Relaxed surfaces of Nb13O33 (C2)

Miller indices refer to the conventional cell with roughly a = 22.3 Å, b = 3.8 Å, c = 17.8 Å, beta = 123.3°. A slab's termination, or an adsorbate's site, needn't be the most stable one. Unless it was free, the lattice is the bulk crystal's, which may come from another functional.

A (110) slab (39 Nb and 99 O atoms, net moment 2.9 μB), relaxed in r2SCAN with the first 54 atoms held:
138
Lattice="11.3957 0 0 -1.6262 14.9957 0 0 0 26.5611" pbc="T T F"
O 9.072 2.975 11.005
O 3.511 10.095 11.136
O 4.818 12.627 11.09
O 3.064 6.982 11.407
O 1.753 4.453 11.477
Nb 3.953 5.214 11.741
O 8.875 14.118 11.68
O 6.678 8.767 11.888
O 5.582 5.951 11.975
O 3.099 0.827 12.125
O 4.42 3.379 12.058
Nb 3.126 8.644 12.215
Nb 7.529 6.626 12.269
Nb 5.273 1.678 12.405
O -1.033 10.199 12.351
O 9.234 7.475 12.455
O 6.942 2.343 12.633
O 8.095 4.953 12.558
Nb -0.346 8.004 12.741
O 2.837 12.225 12.737
O 4.159 14.79 12.693
O 1.456 8.931 12.929
Nb 8.815 3.037 13.007
O 0.363 6.36 13.007
Nb 4.945 13.103 13.004
O 10.664 3.809 13.094
O 9.465 1.258 13.218
Nb 0.986 4.393 13.298
O 6.654 13.692 13.256
O 5.557 11.143 13.362
O 4.457 8.577 13.482
O 1.768 2.709 13.632
O 3.095 5.271 13.557
Nb 8.457 14.496 13.619
O 0.603 0.166 13.741
Nb 6.253 9.508 13.703
Nb 2.277 0.827 13.938
O 8.079 10.03 13.924
O 9.213 12.555 13.852
O 6.949 7.307 14.04
Nb 9.782 10.881 14.131
O 4.452 1.678 14.213
O 1.509 14.119 14.263
O 0.344 11.549 14.356
O -0.765 8.741 14.519
Nb 1.986 12.277 14.519
O 8.43 3.393 14.751
O 4.176 13.045 14.835
O 2.869 10.513 14.882
O 1.112 4.87 15.223
O 2.423 7.4 15.152
O 8.233 14.536 15.425
Nb 3.311 5.632 15.487
O 6.037 9.185 15.634
O 4.062 9.111 6.828
O 3.934 6.23 7.221
O 5.133 2.812 7.756
O 6.381 5.437 7.897
Nb 3.677 7.968 8.026
O 2.543 4.094 8.094
Nb 4.598 4.637 8.056
O 9.812 6.962 8.179
O 1.746 8.097 8.328
O 7.335 8.179 8.307
O 4.785 14.336 8.488
O 3.821 0.537 8.573
O 8.776 4.446 8.646
Nb 8.056 6.169 8.56
Nb 5.748 1.148 8.679
O 7.556 1.914 8.672
O -0.62 9.569 8.732
O -0.238 3.208 8.946
Nb 0.063 7.55 9.016
O 3.529 11.923 9.059
O 6.105 10.811 9.185
O 10.009 0.778 9.301
Nb 9.276 2.577 9.281
Nb 5.336 12.613 9.317
O 0.648 5.828 9.416
Nb 1.384 3.913 9.5
O 4.921 8.259 9.455
O 7.176 13.301 9.466
O -0.52 14.649 9.678
O 4.3 4.923 9.815
Nb 6.719 9.11 9.756
O 9.742 12.177 9.771
Nb 8.936 14 9.914
Nb 2.738 0.377 10.104
O 2.16 2.232 10.066
O 8.525 9.714 10.248
O 7.666 6.61 10.289
Nb -1.089 10.457 10.256
O 5.412 1.358 10.445
O 0.904 11.107 10.522
O 2.019 13.695 10.606
Nb 2.536 11.865 10.728
O -0.141 8.209 10.766
O 3.763 3.699 15.733
O 4.987 6.338 15.734
O 2.274 1.236 15.88
Nb 2.604 9.049 16.01
Nb 6.892 6.968 16.098
O 9.756 10.681 16.12
Nb 4.716 1.917 16.239
O 8.722 7.771 16.194
O 1.685 12.705 16.442
O 5.105 0.062 16.541
O 6.37 2.65 16.466
O 7.475 5.314 16.496
Nb 10.445 8.368 16.603
O 10.192 4.14 16.71
O 0.946 9.274 16.694
Nb 8.265 3.336 16.755
Nb 4.409 13.364 16.845
Nb 0.457 4.874 16.959
O -0.165 6.698 17.145
O 5.09 11.483 17.053
O 8.866 1.68 17.221
O 2.472 5.513 17.176
O 6.003 14.069 17.193
O 3.908 9.128 17.389
Nb 5.816 9.761 17.37
O 0.055 0.672 17.585
Nb 1.743 1.483 17.623
Nb 8.016 14.818 17.623
O 6.38 7.858 17.694
O 8.791 12.901 17.652
O 3.702 2.092 17.812
O 1.119 3.254 17.896
Nb 9.366 11.175 17.853
O 7.538 10.465 18.043
O 10.047 9.24 18.175
Nb 1.32 13.029 18.186
O 7.994 4.016 18.511
O -0.169 11.878 18.536
O 3.202 12.984 18.48
O 0.783 14.766 18.494
O 7.733 14.814 19.305

A (110) slab (39 Nb and 99 O atoms, net moment 2.5 μB), relaxed in r2SCAN with the first 73 atoms held:
138
Lattice="11.3957 0 0 -1.6262 14.9957 0 0 0 26.5611" pbc="T T F"
O 4.062 9.111 5.578
O 3.934 6.23 5.971
O 5.133 2.812 6.506
O 6.381 5.437 6.647
O 2.543 4.094 6.844
Nb 4.598 4.637 6.806
Nb 3.677 7.968 6.776
O 9.812 6.962 6.929
O 1.746 8.097 7.078
O 7.335 8.179 7.057
O 4.785 14.336 7.238
O 3.821 0.537 7.323
Nb 8.056 6.169 7.31
Nb 5.748 1.148 7.429
O 7.556 1.914 7.422
O 8.776 4.446 7.396
O -0.62 9.569 7.482
O -0.238 3.208 7.696
Nb 0.063 7.55 7.766
O 3.529 11.923 7.809
O 6.105 10.811 7.935
Nb 9.276 2.577 8.031
O 10.009 0.778 8.051
Nb 5.336 12.613 8.067
Nb 1.384 3.913 8.25
O 0.648 5.828 8.166
O 4.921 8.259 8.205
O 7.176 13.301 8.216
O -0.52 14.649 8.428
Nb 6.719 9.11 8.506
O 9.742 12.177 8.521
O 4.3 4.923 8.565
Nb 8.936 14 8.664
O 2.16 2.232 8.816
Nb 2.738 0.377 8.854
O 7.666 6.61 9.039
O 8.525 9.714 8.998
Nb -1.089 10.457 9.006
O 5.412 1.358 9.195
O 0.904 11.107 9.272
O 2.019 13.695 9.356
O -0.141 8.209 9.516
Nb 2.536 11.865 9.478
O 9.072 2.975 9.755
O 4.818 12.627 9.84
O 3.511 10.095 9.886
O 1.753 4.453 10.227
O 3.064 6.982 10.157
O 8.875 14.118 10.43
Nb 3.953 5.214 10.491
O 6.678 8.767 10.638
O 5.582 5.951 10.725
O 4.42 3.379 10.808
O 3.099 0.827 10.875
Nb 7.529 6.626 11.019
Nb 3.126 8.644 10.965
O -1.033 10.199 11.101
Nb 5.273 1.678 11.155
O 9.234 7.475 11.205
O 8.095 4.953 11.308
O 6.942 2.343 11.383
O 4.159 14.79 11.443
Nb -0.346 8.004 11.491
O 2.837 12.225 11.487
O 1.456 8.931 11.679
Nb 8.815 3.037 11.757
O 10.664 3.809 11.844
O 0.363 6.36 11.757
Nb 4.945 13.103 11.754
O 9.465 1.258 11.968
Nb 0.986 4.393 12.048
O 6.654 13.692 12.006
O 5.557 11.143 12.112
O 3.097 5.3 12.343
O 4.431 8.649 12.277
Nb 6.264 9.491 12.34
O 0.602 0.133 12.432
O 1.735 2.726 12.417
Nb 8.454 14.506 12.515
Nb 2.278 0.828 12.59
O 9.169 12.559 12.587
O 8.089 10.018 12.701
O 6.967 7.291 12.798
Nb 9.766 10.866 12.773
O 0.335 11.558 12.808
O 4.45 1.674 12.986
O 1.561 14.171 12.969
Nb 1.892 12.321 13.165
O -0.693 8.735 13.32
O 8.451 3.36 13.519
O 4.223 13.054 13.66
O 1.026 4.909 13.953
O 2.774 10.738 14.021
O 2.613 7.562 14.07
O 8.176 14.628 14.245
Nb 3.338 5.705 14.319
O 6.149 9.31 14.345
O 3.754 3.736 14.497
O 2.259 1.205 14.588
O 5.038 6.335 14.565
Nb 6.94 6.979 14.85
O 9.879 10.773 14.81
O 8.751 7.794 14.915
Nb 4.701 1.908 14.987
Nb 2.645 9.163 15.004
O 1.152 12.823 15.063
O 6.355 2.663 15.211
O 5.105 0.075 15.315
O 7.521 5.33 15.25
Nb 10.482 8.37 15.368
Nb 8.232 3.332 15.53
O 10.157 4.148 15.483
Nb 4.464 13.377 15.57
Nb 0.421 4.863 15.701
O 0.967 9.243 15.676
O 5.216 11.554 15.835
O 2.452 5.541 15.938
O -0.189 6.701 15.929
O 6.023 14.142 16.031
O 8.841 1.706 16.072
Nb 5.929 9.819 16.089
O 0.021 0.684 16.344
Nb 1.721 1.472 16.319
O 4.02 9.217 16.296
O 6.461 7.894 16.43
O 8.742 12.938 16.395
O 3.669 2.124 16.536
Nb 9.429 11.235 16.537
Nb 7.981 14.842 16.503
O 1.103 3.259 16.597
O 7.598 10.492 16.801
Nb 1.194 13.052 16.819
O 9.975 9.263 16.896
O 3.077 12.867 16.968
O 0.757 14.805 17.243
O 7.95 4.033 17.277
O -0.252 11.87 17.334
O 7.779 14.853 18.193

A (110) slab (39 Nb and 99 O atoms, net moment 3 μB), relaxed in r2SCAN with the first 69 atoms held:
138
Lattice="11.3957 0 0 -1.6262 14.9957 0 0 0 26.5611" pbc="T T F"
O 7.733 14.814 6.006
O 7.994 4.016 6.8
O -0.169 11.878 6.775
O 3.202 12.984 6.831
O 0.783 14.766 6.817
O 10.047 9.24 7.136
Nb 1.32 13.029 7.125
O 7.538 10.465 7.268
O 1.119 3.254 7.415
O 3.702 2.092 7.499
Nb 9.366 11.175 7.458
O 6.38 7.858 7.617
O 0.055 0.672 7.726
Nb 1.743 1.483 7.688
O 8.791 12.901 7.659
Nb 8.016 14.818 7.688
O 3.908 9.128 7.923
Nb 5.816 9.761 7.942
O 8.866 1.68 8.09
O 2.472 5.513 8.135
O 6.003 14.069 8.118
O -0.165 6.698 8.166
O 5.09 11.483 8.258
Nb 0.457 4.874 8.352
Nb 4.409 13.364 8.466
Nb 8.265 3.336 8.556
O 10.192 4.14 8.601
O 0.946 9.274 8.618
Nb 10.445 8.368 8.708
O 5.105 0.062 8.77
O 6.37 2.65 8.845
O 7.475 5.314 8.815
O 1.685 12.705 8.869
Nb 4.716 1.917 9.072
O 8.722 7.771 9.117
Nb 6.892 6.968 9.213
O 9.756 10.681 9.191
Nb 2.604 9.049 9.301
O 2.274 1.236 9.431
O 3.763 3.699 9.578
O 4.987 6.338 9.577
O 6.037 9.185 9.677
Nb 3.311 5.632 9.824
O 8.233 14.536 9.886
O 1.112 4.87 10.088
O 2.423 7.4 10.159
O 2.869 10.513 10.43
O 4.176 13.045 10.476
O 8.43 3.393 10.56
O -0.765 8.741 10.792
Nb 1.986 12.277 10.792
O 0.344 11.549 10.955
O 1.509 14.119 11.048
O 4.452 1.678 11.098
Nb 9.782 10.881 11.18
O 6.949 7.307 11.271
Nb 2.277 0.827 11.373
O 8.079 10.03 11.387
O 9.213 12.555 11.459
O 0.603 0.166 11.57
Nb 6.253 9.508 11.608
O 1.768 2.709 11.68
Nb 8.457 14.496 11.692
O 3.095 5.271 11.754
O 4.457 8.577 11.829
O 5.557 11.143 11.949
Nb 0.986 4.393 12.013
O 9.465 1.258 12.093
O 6.654 13.692 12.055
O 0.325 6.357 12.175
Nb 8.804 3.029 12.292
O 10.673 3.791 12.277
Nb 4.91 13.178 12.251
O 1.458 8.892 12.444
O 6.895 2.437 12.5
Nb -0.33 8.012 12.498
O 2.864 12.214 12.58
O 4.169 14.821 12.618
Nb 5.253 1.748 12.848
O 8.18 4.931 12.76
O 9.226 7.483 12.884
O 5.588 5.904 13.004
Nb 7.574 6.623 12.954
O -1.104 10.219 12.963
Nb 3.148 8.618 13.131
O 3.102 0.82 13.215
O 4.35 3.345 13.347
Nb 4.023 5.239 13.494
O 6.567 8.772 13.505
O 8.79 14.185 13.74
O 1.722 4.488 13.843
O 3.143 6.961 14.014
O 3.43 10.065 14.195
O 4.962 12.759 14.218
O 8.995 2.713 14.341
O -0.162 8.219 14.501
Nb 2.512 11.895 14.597
O 1.909 13.647 14.696
O 5.71 1.429 14.795
O 0.879 11.064 14.833
O 7.421 6.608 14.942
O 8.535 9.527 15.038
Nb -1.03 10.469 15.026
Nb 2.63 0.379 15.139
O 1.779 2.124 15.142
O 4.607 5.026 15.409
O 9.67 12.103 15.498
Nb 8.934 14.011 15.49
Nb 6.542 9.055 15.551
Nb 1.275 3.87 15.712
O -0.545 14.519 15.723
O 0.5 5.794 15.819
O 4.798 8.277 15.952
Nb 5.372 12.657 15.985
O 7.191 13.263 16.038
Nb 9.259 2.534 16.086
O 6.074 10.794 16.063
O 10.023 0.733 16.156
Nb -0.044 7.494 16.239
O 3.529 11.922 16.197
O 3.813 0.692 16.518
O -0.353 3.254 16.46
O 8.64 4.452 16.467
Nb 5.809 1.189 16.57
O -0.794 9.528 16.568
Nb 7.965 6.159 16.657
O 7.592 1.891 16.845
O 4.728 14.352 16.794
O 2.601 4.107 16.92
O 1.596 8.05 17.016
O 7.309 8.202 16.961
O 9.706 6.927 17.064
Nb 4.652 4.667 17.172
Nb 3.518 7.927 17.353
O 5.133 2.858 17.478
O 6.384 5.504 17.529
O 3.833 6.176 18.057
O 3.864 9.021 18.605

A (110) slab with F added as an adsorbate (1 F, 39 Nb and 99 O atoms, net moment 1.5 μB), relaxed in r2SCAN with the first 73 atoms held:
139
Lattice="11.3957 0 0 -1.6262 14.9957 0 0 0 26.5611" pbc="T T F"
O 4.062 9.111 5.578
O 3.934 6.23 5.971
O 5.133 2.812 6.506
O 6.381 5.437 6.647
O 2.543 4.094 6.844
Nb 4.598 4.637 6.806
Nb 3.677 7.968 6.776
O 9.812 6.962 6.929
O 1.746 8.097 7.078
O 7.335 8.179 7.057
O 4.785 14.336 7.238
O 3.821 0.537 7.323
Nb 8.056 6.169 7.31
Nb 5.748 1.148 7.429
O 7.556 1.914 7.422
O 8.776 4.446 7.396
O -0.62 9.569 7.482
O -0.238 3.208 7.696
Nb 0.063 7.55 7.766
O 3.529 11.923 7.809
O 6.105 10.811 7.935
Nb 9.276 2.577 8.031
O 10.009 0.778 8.051
Nb 5.336 12.613 8.067
Nb 1.384 3.913 8.25
O 0.648 5.828 8.166
O 4.921 8.259 8.205
O 7.176 13.301 8.216
O -0.52 14.649 8.428
Nb 6.719 9.11 8.506
O 9.742 12.177 8.521
O 4.3 4.923 8.565
Nb 8.936 14 8.664
O 2.16 2.232 8.816
Nb 2.738 0.377 8.854
O 7.666 6.61 9.039
O 8.525 9.714 8.998
Nb -1.089 10.457 9.006
O 5.412 1.358 9.195
O 0.904 11.107 9.272
O 2.019 13.695 9.356
O -0.141 8.209 9.516
Nb 2.536 11.865 9.478
O 9.072 2.975 9.755
O 4.818 12.627 9.84
O 3.511 10.095 9.886
O 1.753 4.453 10.227
O 3.064 6.982 10.157
O 8.875 14.118 10.43
Nb 3.953 5.214 10.491
O 6.678 8.767 10.638
O 5.582 5.951 10.725
O 4.42 3.379 10.808
O 3.099 0.827 10.875
Nb 7.529 6.626 11.019
Nb 3.126 8.644 10.965
O -1.033 10.199 11.101
Nb 5.273 1.678 11.155
O 9.234 7.475 11.205
O 8.095 4.953 11.308
O 6.942 2.343 11.383
O 4.159 14.79 11.443
Nb -0.346 8.004 11.491
O 2.837 12.225 11.487
O 1.456 8.931 11.679
Nb 8.815 3.037 11.757
O 10.664 3.809 11.844
O 0.363 6.36 11.757
Nb 4.945 13.103 11.754
O 9.465 1.258 11.968
Nb 0.986 4.393 12.048
O 6.654 13.692 12.006
O 5.557 11.143 12.112
O 4.463 8.614 12.241
Nb 6.275 9.501 12.316
O 0.606 0.171 12.401
O 1.751 2.745 12.417
O 3.075 5.343 12.375
Nb 8.466 14.479 12.509
Nb 2.297 0.808 12.595
O 9.214 12.576 12.582
O 8.089 10.049 12.679
O 6.95 7.33 12.762
Nb 9.795 10.871 12.771
O 4.479 1.686 12.97
O 0.356 11.524 12.984
O 1.475 14.12 13.068
Nb 1.964 12.285 13.243
O -0.739 8.699 13.318
O 8.511 3.329 13.597
O 4.17 13.046 13.584
O 2.869 10.521 13.793
O 0.884 4.802 13.995
O 2.794 7.529 14.184
O 8.237 14.647 14.238
Nb 3.475 5.595 14.309
O 6.2 9.23 14.361
O 3.892 3.784 14.483
O 2.253 1.245 14.581
O 5.193 6.211 14.565
Nb 6.865 7.305 14.846
O 9.766 10.681 14.786
O 8.716 7.597 14.918
O 5.261 0.225 15.05
Nb 4.778 2.089 15.03
Nb 2.662 9.164 15.001
O 1.77 12.504 15.248
O 6.437 2.804 15.411
Nb -0.891 8.359 15.36
Nb 8.447 3.281 15.493
O 7.51 5.326 15.52
Nb 4.485 13.566 15.533
O 0.91 9.227 15.574
O 5.268 11.65 15.612
O 10.088 4.189 15.81
Nb 0.579 4.887 15.774
O 2.391 5.556 15.937
O -0.196 6.696 15.921
O 6.09 14.234 16.024
O 8.933 1.666 16.063
Nb 5.877 10.009 16.095
Nb 1.772 1.392 16.324
O 3.994 9.387 16.342
O 0.099 0.603 16.37
O 8.622 12.879 16.354
O 6.382 7.966 16.455
Nb 9.419 11.213 16.515
Nb 8.019 14.761 16.529
O 3.76 2.001 16.572
O 1.15 3.197 16.586
O 7.603 4.849 16.743
O 9.918 9.223 16.865
O 7.49 10.505 16.889
Nb 1.428 12.943 17.029
O 3.418 13.31 17.038
O -0.327 11.922 17.063
O 0.845 14.674 17.195
O 7.849 14.84 18.221
F 1.8 12.04 18.628

A (110) slab with F added as an adsorbate (1 F, 39 Nb and 99 O atoms), relaxed in r2SCAN with the first 73 atoms held:
139
Lattice="11.3957 0 0 -1.6262 14.9957 0 0 0 26.5611" pbc="T T F"
O 4.062 9.111 5.578
O 3.934 6.23 5.971
O 5.133 2.812 6.506
O 6.381 5.437 6.647
O 2.543 4.094 6.844
Nb 4.598 4.637 6.806
Nb 3.677 7.968 6.776
O 9.812 6.962 6.929
O 1.746 8.097 7.078
O 7.335 8.179 7.057
O 4.785 14.336 7.238
O 3.821 0.537 7.323
Nb 8.056 6.169 7.31
Nb 5.748 1.148 7.429
O 7.556 1.914 7.422
O 8.776 4.446 7.396
O -0.62 9.569 7.482
O -0.238 3.208 7.696
Nb 0.063 7.55 7.766
O 3.529 11.923 7.809
O 6.105 10.811 7.935
Nb 9.276 2.577 8.031
O 10.009 0.778 8.051
Nb 5.336 12.613 8.067
Nb 1.384 3.913 8.25
O 0.648 5.828 8.166
O 4.921 8.259 8.205
O 7.176 13.301 8.216
O -0.52 14.649 8.428
Nb 6.719 9.11 8.506
O 9.742 12.177 8.521
O 4.3 4.923 8.565
Nb 8.936 14 8.664
O 2.16 2.232 8.816
Nb 2.738 0.377 8.854
O 7.666 6.61 9.039
O 8.525 9.714 8.998
Nb -1.089 10.457 9.006
O 5.412 1.358 9.195
O 0.904 11.107 9.272
O 2.019 13.695 9.356
O -0.141 8.209 9.516
Nb 2.536 11.865 9.478
O 9.072 2.975 9.755
O 4.818 12.627 9.84
O 3.511 10.095 9.886
O 1.753 4.453 10.227
O 3.064 6.982 10.157
O 8.875 14.118 10.43
Nb 3.953 5.214 10.491
O 6.678 8.767 10.638
O 5.582 5.951 10.725
O 4.42 3.379 10.808
O 3.099 0.827 10.875
Nb 7.529 6.626 11.019
Nb 3.126 8.644 10.965
O -1.033 10.199 11.101
Nb 5.273 1.678 11.155
O 9.234 7.475 11.205
O 8.095 4.953 11.308
O 6.942 2.343 11.383
O 4.159 14.79 11.443
Nb -0.346 8.004 11.491
O 2.837 12.225 11.487
O 1.456 8.931 11.679
Nb 8.815 3.037 11.757
O 10.664 3.809 11.844
O 0.363 6.36 11.757
Nb 4.945 13.103 11.754
O 9.465 1.258 11.968
Nb 0.986 4.393 12.048
O 6.654 13.692 12.006
O 5.557 11.143 12.112
O 4.438 8.594 12.258
O 0.573 0.169 12.383
O 3.067 5.239 12.435
Nb 6.261 9.493 12.375
O 1.725 2.747 12.457
O 9.194 12.599 12.512
Nb 8.436 14.484 12.494
Nb 2.247 0.817 12.568
O 8.079 10.045 12.714
Nb 9.763 10.911 12.742
O 6.953 7.266 12.811
O 0.364 11.564 12.94
O 4.446 1.674 12.961
O 1.468 14.155 13.069
Nb 1.952 12.332 13.181
O -0.78 8.686 13.364
O 8.541 3.356 13.567
O 4.248 13.14 13.613
O 2.828 10.538 13.78
O 0.9 4.937 14.001
O 2.497 7.486 14.086
Nb 3.216 5.709 14.343
O 8.203 14.539 14.251
O 6.128 9.165 14.387
O 4.934 6.22 14.49
O 2.193 1.25 14.577
O 9.924 10.802 14.707
Nb 4.806 1.907 14.839
O 3.573 3.614 14.817
Nb 6.762 7.178 14.828
Nb 2.424 9.177 14.914
O 6.436 2.619 15.018
O 8.557 7.949 15.135
O 2.237 12.668 15.168
O 7.439 5.354 15.28
Nb 10.283 8.623 15.33
O 4.93 0.173 15.445
F -0.242 13.162 15.366
Nb 8.377 3.362 15.473
O 0.765 9.484 15.574
Nb 4.365 13.293 15.565
O 10.033 4.278 15.704
Nb 0.415 5.097 15.754
O -0.335 6.928 15.847
O 4.945 11.553 15.761
O 5.976 14.115 15.946
O 2.256 5.665 16.031
O 8.805 1.705 16.125
O 3.63 2.921 16.118
Nb 1.481 1.56 16.235
O 11.302 0.672 16.285
Nb 5.483 9.706 16.273
O 6.054 7.735 16.4
O 3.595 9.208 16.379
Nb -1.241 11.653 16.428
Nb 7.811 14.786 16.463
O 0.944 3.354 16.57
O 7.405 4.693 16.556
O 8.771 12.779 16.623
Nb 1.487 13.459 16.736
O 9.897 9.81 16.895
O 2.525 0.242 17.199
O 3.22 13.325 17.32
O 0.336 12.193 17.527
O 6.366 10.143 17.658
O 7.676 14.807 18.153

A (110) slab (39 Nb and 99 O atoms, net moment 1 μB), relaxed in r2SCAN with the first 73 atoms held:
138
Lattice="11.3957 0 0 -1.6262 14.9957 0 0 0 26.5611" pbc="T T F"
O 4.062 9.111 5.578
O 3.934 6.23 5.971
O 5.133 2.812 6.506
O 6.381 5.437 6.647
O 2.543 4.094 6.844
Nb 4.598 4.637 6.806
Nb 3.677 7.968 6.776
O 9.812 6.962 6.929
O 1.746 8.097 7.078
O 7.335 8.179 7.057
O 4.785 14.336 7.238
O 3.821 0.537 7.323
Nb 8.056 6.169 7.31
Nb 5.748 1.148 7.429
O 7.556 1.914 7.422
O 8.776 4.446 7.396
O -0.62 9.569 7.482
O -0.238 3.208 7.696
Nb 0.063 7.55 7.766
O 3.529 11.923 7.809
O 6.105 10.811 7.935
Nb 9.276 2.577 8.031
O 10.009 0.778 8.051
Nb 5.336 12.613 8.067
Nb 1.384 3.913 8.25
O 0.648 5.828 8.166
O 4.921 8.259 8.205
O 7.176 13.301 8.216
O -0.52 14.649 8.428
Nb 6.719 9.11 8.506
O 9.742 12.177 8.521
O 4.3 4.923 8.565
Nb 8.936 14 8.664
O 2.16 2.232 8.816
Nb 2.738 0.377 8.854
O 7.666 6.61 9.039
O 8.525 9.714 8.998
Nb -1.089 10.457 9.006
O 5.412 1.358 9.195
O 0.904 11.107 9.272
O 2.019 13.695 9.356
O -0.141 8.209 9.516
Nb 2.536 11.865 9.478
O 9.072 2.975 9.755
O 4.818 12.627 9.84
O 3.511 10.095 9.886
O 1.753 4.453 10.227
O 3.064 6.982 10.157
O 8.875 14.118 10.43
Nb 3.953 5.214 10.491
O 6.678 8.767 10.638
O 5.582 5.951 10.725
O 4.42 3.379 10.808
O 3.099 0.827 10.875
Nb 7.529 6.626 11.019
Nb 3.126 8.644 10.965
O -1.033 10.199 11.101
Nb 5.273 1.678 11.155
O 9.234 7.475 11.205
O 8.095 4.953 11.308
O 6.942 2.343 11.383
O 4.159 14.79 11.443
Nb -0.346 8.004 11.491
O 2.837 12.225 11.487
O 1.456 8.931 11.679
Nb 8.815 3.037 11.757
O 10.664 3.809 11.844
O 0.363 6.36 11.757
Nb 4.945 13.103 11.754
O 9.465 1.258 11.968
Nb 0.986 4.393 12.048
O 6.654 13.692 12.006
O 5.557 11.143 12.112
O 4.44 8.656 12.273
Nb 6.265 9.491 12.311
O 0.611 0.163 12.423
O 1.762 2.753 12.432
O 3.06 5.366 12.394
Nb 8.481 14.484 12.499
Nb 2.307 0.83 12.579
O 9.189 12.555 12.571
O 8.082 10.023 12.736
O 6.939 7.338 12.764
Nb 9.773 10.858 12.768
O 0.343 11.526 12.833
O 4.485 1.662 12.999
O 1.531 14.151 12.999
Nb 1.904 12.31 13.156
O -0.723 8.713 13.347
O 8.494 3.334 13.595
O 4.184 13.057 13.645
O 0.843 4.777 14.001
O 2.76 10.708 14.051
O 2.821 7.593 14.2
O 8.207 14.597 14.234
Nb 3.469 5.599 14.307
O 6.184 9.211 14.38
O 3.897 3.823 14.532
O 2.254 1.238 14.586
O 5.188 6.234 14.569
Nb 6.869 7.285 14.84
O 9.853 10.769 14.821
O 8.728 7.557 14.893
Nb 4.724 2.06 15.01
Nb 2.672 9.174 15.091
O 1.13 12.779 15.078
O 5.185 0.142 15.277
O 6.386 2.746 15.364
Nb -0.89 8.315 15.357
Nb 8.424 3.263 15.484
O 7.474 5.293 15.52
Nb 4.433 13.505 15.529
O 0.938 9.152 15.686
O 5.291 11.586 15.661
O 10.045 4.147 15.822
Nb 0.572 4.876 15.781
O 2.342 5.595 15.926
O -0.244 6.659 15.948
O 8.86 1.617 16.03
O 6.051 14.119 16.043
Nb 5.909 9.964 16.121
Nb 1.751 1.418 16.32
O 0.046 0.64 16.351
O 4.04 9.338 16.412
O 8.786 12.906 16.419
O 6.448 7.944 16.475
Nb 8.011 14.766 16.505
O 3.699 2.029 16.567
O 1.115 3.212 16.622
Nb 9.439 11.187 16.556
O 7.535 4.803 16.741
Nb 1.208 12.982 16.824
O 9.912 9.184 16.851
O 7.573 10.519 16.877
O 3.119 12.848 16.909
O 0.761 14.723 17.239
O -0.233 11.779 17.349
O 7.792 14.837 18.194
